Relaxed structures from a DFT study of an N vacancy near the interface of Si3N4 on Si(001)

They can include metastable forms and reference structures, such as a clean host or a free molecule. Learned potentials proposed many of the starting structures, and made any amorphous part.

A periodic cell (H36N143Si326, charge -1), relaxed in HSE06:
505
Lattice="11.5491 11.5491 0 -11.5491 11.5491 0 0.5542 0.4135 28.1478" pbc="T T T"
Si -4.984 8.954 0.036
H -4.586 14.155 0.001
N 6.87 15.084 0.027
Si 6.565 8.95 0.052
N -4.959 10.638 0.133
N 6.538 10.637 0.111
N -4.842 15.136 0.114
N -0.186 16.554 0.11
N -0.072 4.799 0.251
H 0.197 5.772 0.316
H 0.042 17.526 0.274
N 4.047 15.521 0.467
N -7.344 11.763 0.554
N 4.163 11.788 0.576
Si -1.836 12.007 0.799
Si 9.738 11.975 0.77
Si -1.64 4.495 1.014
Si -1.825 8.464 0.965
Si -1.666 16.08 1
Si -1.834 19.994 0.952
Si -8.993 11.582 1.135
Si 2.488 15.066 1.148
Si 5.652 15.375 1.209
Si 3.402 4.051 1.319
Si 2.557 11.581 1.254
Si 2.93 7.878 1.405
Si -5.871 11.439 1.416
Si 5.655 11.433 1.408
Si 2.847 19.376 1.369
Si 1.892 2.24 1.503
Si -6.312 7.862 1.576
Si 5.292 7.872 1.624
Si -5.796 15.373 1.557
Si -1.642 2.347 2.218
Si -1.585 13.907 2.24
Si -1.719 6.382 2.358
Si 2.159 17.286 2.35
Si -1.749 17.938 2.383
Si -5.623 5.832 2.506
Si 2.409 5.896 2.504
Si -1.9 10.207 2.483
Si 9.667 10.198 2.461
Si 2.214 9.74 2.636
Si -9.331 9.771 2.611
Si 5.987 13.492 2.573
Si -5.532 13.409 2.746
Si 2.277 13.417 2.713
Si -5.556 17.45 2.669
Si -5.802 9.711 2.945
Si 5.774 9.735 2.966
Si 0.36 2.268 3.474
Si 0.283 6.082 3.668
Si 8.02 13.722 3.727
Si 0.219 17.641 3.703
Si 0.14 21.477 3.75
Si -3.623 6.074 3.768
Si 0.123 9.917 3.779
Si -7.654 13.521 3.818
Si -3.466 13.687 3.793
Si 0.212 13.727 3.798
Si 4.005 17.366 3.887
Si -3.569 17.658 3.865
Si -3.694 9.877 3.971
Si 7.884 9.887 3.97
Si 4.121 5.902 4.09
Si 4.157 13.524 4.062
Si -7.666 9.817 4.255
Si 3.902 9.802 4.264
Si 0.285 0.358 5.033
Si 0.264 4.103 5.003
Si -3.586 4.101 5.107
Si 0.225 7.949 5.129
Si -3.58 15.639 5.148
Si 0.208 15.692 5.116
Si 0.21 19.522 5.136
Si -3.656 7.908 5.242
Si 0.195 11.804 5.21
Si 7.942 11.856 5.235
Si -7.454 15.425 5.243
Si -7.562 7.754 5.31
Si 7.922 7.952 5.299
Si -3.596 11.824 5.281
Si 4.077 15.522 5.303
Si 4.039 7.815 5.441
Si -7.508 11.824 5.418
Si 4.05 11.733 5.523
Si -1.646 4.073 6.451
Si 2.117 4.051 6.509
Si -1.69 7.878 6.543
Si 9.922 11.814 6.514
Si -1.684 15.635 6.538
Si -5.585 7.872 6.596
Si 2.054 7.891 6.642
Si -1.689 11.741 6.641
Si -9.487 11.797 6.628
Si -5.514 15.593 6.552
Si 2.092 15.613 6.565
Si 6.055 15.616 6.557
Si 2.06 19.43 6.608
Si -1.671 19.463 6.581
Si 6.016 7.907 6.678
Si -5.528 11.785 6.663
Si 2.046 11.784 6.702
Si 6.064 11.775 6.701
Si -1.686 2.19 7.887
Si 2.085 5.941 7.937
Si -1.689 5.954 7.903
Si -9.452 9.82 7.943
Si 9.882 9.854 7.921
Si -1.702 13.725 7.938
Si -1.702 17.534 7.947
Si 2.067 2.183 7.953
Si -5.553 5.964 7.955
Si -5.557 9.801 7.955
Si -1.698 9.776 7.967
Si 2.092 9.806 7.999
Si 6.028 9.819 8.023
Si -5.537 13.724 7.985
Si 2.065 13.736 7.994
Si 6.014 13.737 7.985
Si -5.549 17.496 7.961
Si 2.081 17.515 7.958
Si 0.176 2.179 9.332
Si 0.196 5.948 9.323
Si -3.621 5.966 9.29
Si 4.033 5.975 9.277
Si -7.508 9.805 9.287
Si -3.643 9.764 9.327
Si 4.05 9.803 9.321
Si 7.959 9.801 9.339
Si -7.52 13.727 9.279
Si -3.613 13.724 9.326
Si 4.038 13.73 9.296
Si 7.957 13.733 9.3
Si -3.633 17.521 9.316
Si 0.193 17.509 9.345
Si 4.036 17.531 9.282
Si 0.214 21.337 9.345
Si 0.197 9.767 9.377
Si 0.168 13.724 9.365
Si 0.197 0.21 10.623
Si 0.186 11.748 10.643
Si -7.513 11.76 10.585
Si -3.635 11.751 10.603
Si 4.037 11.762 10.604
Si 7.93 11.778 10.61
Si -3.639 4.092 10.705
Si 0.192 4.081 10.735
Si 4.018 4.088 10.674
Si -3.652 7.837 10.723
Si 0.204 7.826 10.748
Si 4.037 7.862 10.697
Si 7.907 7.856 10.726
Si -3.645 15.639 10.722
Si 4.021 15.645 10.681
Si 0.202 19.401 10.741
Si 4.033 19.425 10.688
Si 0.189 15.636 10.751
Si -5.582 11.788 11.916
Si 5.976 11.793 11.921
Si -1.737 11.69 11.976
Si 9.83 11.699 11.971
Si -9.421 11.776 11.955
Si 2.124 11.771 11.967
Si -5.618 15.65 12.041
Si 5.939 15.651 12.036
Si -1.728 4.091 12.085
Si 2.132 4.095 12.093
Si -5.61 7.844 12.085
Si -1.735 7.799 12.102
Si 2.142 7.84 12.124
Si 5.946 7.85 12.089
Si -1.733 15.638 12.098
Si 2.132 15.646 12.099
Si -1.73 19.353 12.105
Si 2.139 19.4 12.116
Si -5.556 9.883 13.27
Si 2.089 9.865 13.332
Si 5.991 9.886 13.274
Si -1.734 13.625 13.276
Si 9.826 13.632 13.269
Si -5.654 13.69 13.312
Si 5.897 13.693 13.312
Si 2.088 21.423 13.325
Si 2.162 2.12 13.354
Si -1.74 9.77 13.356
Si 9.807 9.777 13.352
Si 2.157 13.669 13.359
Si -1.734 5.933 13.591
Si 2.154 5.941 13.603
Si 5.898 5.929 13.556
Si -1.736 17.484 13.595
Si 2.152 17.497 13.599
Si 5.896 17.477 13.553
Si -3.689 13.584 14.536
Si 7.868 13.581 14.524
Si 0.193 2.038 14.595
Si -7.489 10.028 14.565
Si 4.06 10.023 14.574
Si 0.187 13.582 14.598
Si -3.677 9.749 14.678
Si 7.872 9.746 14.678
Si 0.171 9.784 14.715
Si 0.169 21.338 14.707
Si -7.511 13.749 14.793
Si 4.036 13.748 14.791
Si -3.727 5.854 14.918
Si -3.729 17.401 14.924
Si 0.222 5.932 14.986
Si 0.222 17.48 14.984
Si 4.038 5.93 15.113
Si 4.036 17.48 15.108
Si -3.7 11.731 15.927
Si 7.85 11.731 15.918
Si -7.431 8.225 15.967
Si 4.119 8.221 15.98
Si 0.099 11.731 16.02
Si 11.646 11.734 16.013
Si 0.172 3.798 16.102
Si -3.775 7.875 16.146
Si -7.532 11.831 16.125
Si 4.013 11.831 16.126
Si -3.693 15.296 16.094
Si 0.164 15.346 16.103
Si 7.863 15.294 16.078
Si 7.768 7.873 16.15
Si 0.294 7.983 16.248
Si 0.286 19.535 16.237
Si -7.552 15.358 16.576
Si 3.992 15.358 16.571
H -1.927 9.811 17.124
H 9.613 9.806 17.13
Si -1.756 3.151 17.279
Si -1.804 8.32 17.304
Si -1.86 12.231 17.281
Si 9.687 12.227 17.277
Si -1.759 14.704 17.291
Si -1.808 19.864 17.302
Si 2.357 8.677 17.406
Si -5.523 11.704 17.392
Si 6.027 11.703 17.382
Si -9.56 11.787 17.393
Si 1.99 11.785 17.405
Si 2.348 20.227 17.385
Si -5.648 8.529 17.46
Si 5.9 8.526 17.476
Si 6.161 14.763 17.642
Si 1.808 3.309 17.737
Si -5.392 14.765 17.666
Si 1.8 14.852 17.735
N -5.465 10.131 18.17
N 6.087 10.135 18.168
N -9.449 10.242 18.245
N 2.111 10.244 18.262
N 1.623 1.638 18.473
N -5.284 13.098 18.469
N 6.27 13.1 18.452
N 1.622 13.187 18.483
N 2.763 18.973 18.53
N 2.772 7.429 18.558
N -5.911 7.372 18.73
H -5.178 6.676 18.812
N 5.638 7.384 18.763
N -1.752 3.989 18.867
N 1.334 4.516 18.95
H 6.384 6.705 18.868
H 0.039 7.197 18.884
H -4.725 10.093 18.88
H 6.824 10.101 18.88
N -1.755 15.531 18.887
N 6.639 15.88 18.938
N 1.322 16.057 18.947
H 0.031 18.728 18.863
N -4.913 15.872 18.97
Si 4.169 6.822 19.437
N -0.412 9.88 19.436
Si -1.613 11.146 19.394
Si 9.927 11.131 19.389
N 4.006 16.636 19.427
Si 4.165 18.371 19.398
N -0.423 21.415 19.431
N 4.01 5.089 19.455
Si 1.355 7.33 19.543
Si 1.348 18.87 19.516
Si -1.722 8.709 19.615
Si -1.732 20.241 19.616
Si -3.332 4.061 19.663
Si -3.335 15.595 19.689
Si -0.226 4.234 19.756
Si 1.248 10.143 19.794
Si -0.231 15.784 19.774
Si 1.239 21.686 19.776
Si 0.778 1.353 20.037
N -2.789 10.07 20.119
N 8.752 10.053 20.116
Si 0.78 12.911 20.051
N -0.877 12.41 20.22
N 10.67 12.395 20.213
Si -5.152 13.235 20.233
Si 6.399 13.238 20.213
Si -6.191 15.844 20.22
Si 5.36 15.842 20.183
Si 2.461 4.885 20.279
Si 2.461 16.432 20.259
H -1.499 13.186 20.414
H 10.052 13.173 20.412
N 1.626 20.266 20.53
N 0.487 2.908 20.648
N 1.638 8.726 20.555
N -3.737 14.153 20.63
N 7.804 14.173 20.606
N -6.459 14.247 20.724
N 5.087 14.249 20.698
N 0.494 14.465 20.67
N 1.73 6.325 20.821
N -9.957 11.521 20.786
N 1.59 11.53 20.806
N 1.726 17.869 20.799
H -7.542 10.234 20.869
H 3.982 10.243 20.881
N -2.25 7.757 20.983
H -5.409 8.676 21.032
H 6.101 8.676 21.015
N -2.276 19.283 20.981
N -3.164 5.048 21.075
N -3.179 16.576 21.101
N 4.14 7.141 21.217
N 4.14 18.704 21.171
N -0.611 5.049 21.264
N -0.621 16.599 21.284
Si 2.565 7.706 21.544
N -5.569 12.113 21.525
N 5.972 12.11 21.501
Si 2.562 19.253 21.512
Si -3.191 9.216 21.599
Si 8.328 9.189 21.584
H 6.508 17.33 21.596
Si -1.958 6.144 21.681
N -4.917 9.23 21.728
N 6.603 9.225 21.709
N -5.795 16.632 21.707
N 5.768 16.644 21.656
H -5.063 17.326 21.661
Si -1.983 17.677 21.704
N 3.061 4.351 21.83
N 3.077 15.915 21.808
N -7.56 10.379 21.878
N 3.976 10.392 21.889
Si -0.321 3.468 22.035
Si -3.267 15.12 22.013
Si 8.287 15.138 21.982
Si -0.317 15.022 22.057
Si -8.907 11.444 22.216
Si 2.642 11.468 22.235
Si -6.678 13.337 22.183
Si 4.869 13.339 22.155
Si 4.27 17.239 22.204
Si 4.25 5.668 22.264
Si -5.852 10.569 22.297
Si 5.687 10.569 22.29
N -1.789 2.755 22.356
N -8.391 13.093 22.367
N 3.155 13.12 22.362
N -1.781 14.313 22.397
H 0.05 8.744 22.504
H -0.012 20.214 22.45
H 10.942 11.535 22.74
Si 2.473 3.068 22.84
H -0.531 11.583 22.82
Si 2.487 14.65 22.838
N -0.293 19.439 23.038
N -0.248 7.947 23.051
N 2.393 8.046 23.132
N 2.382 19.58 23.1
N 0.788 3.016 23.208
N -2.576 9.536 23.228
N 8.925 9.493 23.217
N 0.805 14.581 23.229
N -2.277 6.412 23.41
N -2.349 17.937 23.437
N 10.825 11.47 23.748
N -3.58 15.327 23.723
N 7.983 15.344 23.689
Si -1.736 8.076 23.828
N -9.506 10.773 23.755
N 2.082 10.83 23.805
N -0.664 11.533 23.827
N 8.186 12.464 23.829
N -6.127 13.582 23.843
N 5.422 13.569 23.814
Si -1.784 19.587 23.824
N -3.336 12.479 23.868
Si -2.455 13.949 23.922
Si 9.076 13.93 23.874
N 4.21 17.485 23.908
Si 1.073 18.93 23.915
N 4.154 5.874 23.979
Si 1.085 7.398 23.953
N -5.507 10.809 24.006
N 6.03 10.8 24.002
N 1.29 5.752 24.129
Si 9.174 11.037 24.149
N 1.349 17.297 24.091
Si -2.324 11.072 24.187
H 4.4 7.891 24.299
Si 2.645 9.233 24.319
H 4.404 19.455 24.255
Si 2.633 20.758 24.292
N 3.03 3.463 24.388
Si 6.563 12.41 24.438
N 3.072 15.065 24.374
Si -3.164 5.309 24.469
Si -4.973 12.42 24.452
Si -3.233 16.84 24.522
H 0.536 5.269 24.613
H 0.603 16.786 24.555
N -7.275 8.821 24.675
N 4.275 8.812 24.705
Si 2.823 16.737 24.747
Si 0.721 22.999 24.703
Si 0.398 2.678 24.826
Si 2.739 5.121 24.786
Si 0.798 11.546 24.782
N -4.513 6.278 24.883
Si 0.417 14.296 24.857
N -1.313 2.46 25.049
Si 5.484 17.183 25.012
N -4.603 17.768 24.968
Si 5.391 5.574 25.134
N -1.287 14.068 25.091
Si -7.137 14.304 25.113
Si 4.455 14.334 25.07
N 1.389 8.425 25.328
Si -5.998 9.744 25.283
Si 5.536 9.755 25.298
N 1.364 19.942 25.296
N 1.253 1.373 25.424
N -1.452 8.397 25.55
N 1.288 13.042 25.547
N -1.504 19.891 25.539
N 8.748 10.787 25.817
N 5.215 15.687 25.787
N 0.364 3.984 25.928
N -2.74 10.825 25.858
N -6.446 15.642 25.935
N 0.37 15.639 25.916
N -2.435 4.867 25.991
N -2.509 16.39 26.063
N 0.241 22.203 26.092
Si -1.284 3.66 26.24
N 0.355 10.716 26.154
N -4.969 12.544 26.191
N 6.569 12.548 26.178
Si 0.061 20.527 26.227
N -4.559 8.821 26.273
N 6.936 8.804 26.303
Si 0.109 9.043 26.264
Si 8.776 9.183 26.338
N -7.669 13.165 26.281
N 3.921 13.276 26.32
Si -1.272 15.268 26.287
Si -4.778 7.06 26.438
Si -2.732 9.213 26.355
N 2.672 5.212 26.518
Si 6.674 7.04 26.506
N 4.734 10.579 26.525
N 2.797 16.888 26.487
N 5.084 6.497 26.636
N -6.755 10.523 26.556
N 5.186 18.068 26.551
Si -9.309 13.041 26.838
H -7.537 10.035 26.968
H 4.022 10.045 27.002
Si -3.534 11.934 27.036
Si 7.995 11.907 27.009
Si -6.497 12.142 26.995
Si 5.036 12.178 27.004
Si 2.306 13.276 26.954
Si 4.43 16.618 27.065
Si 4.25 5.073 27.206
Si 1.398 16.125 27.171
Si 1.383 4.323 27.252
H -1.407 3.217 27.627
Si -2.946 5.076 27.668
N -3.754 6.57 27.678
H -1.271 14.807 27.676
Si -3.059 16.612 27.731
N -3.818 18.132 27.735
Si 0.453 11.081 27.834
Si 0.458 22.522 27.779
N 1.807 2.793 27.92
N -9.446 11.618 27.859
N 9.065 12.808 27.86
N -2.493 12.88 27.885
N 2.069 14.748 27.949
N 8.836 8.99 28.049
N 0.054 9.258 28.026
N 2.037 11.902 28.018
N 0.041 20.725 27.989
H -3.171 7.309 28.061
H 3.064 8.368 28.126
N -2.704 8.983 28.061
H 7.739 14.526 28.116
H -3.191 18.863 28.056
H 3.03 19.939 28.082
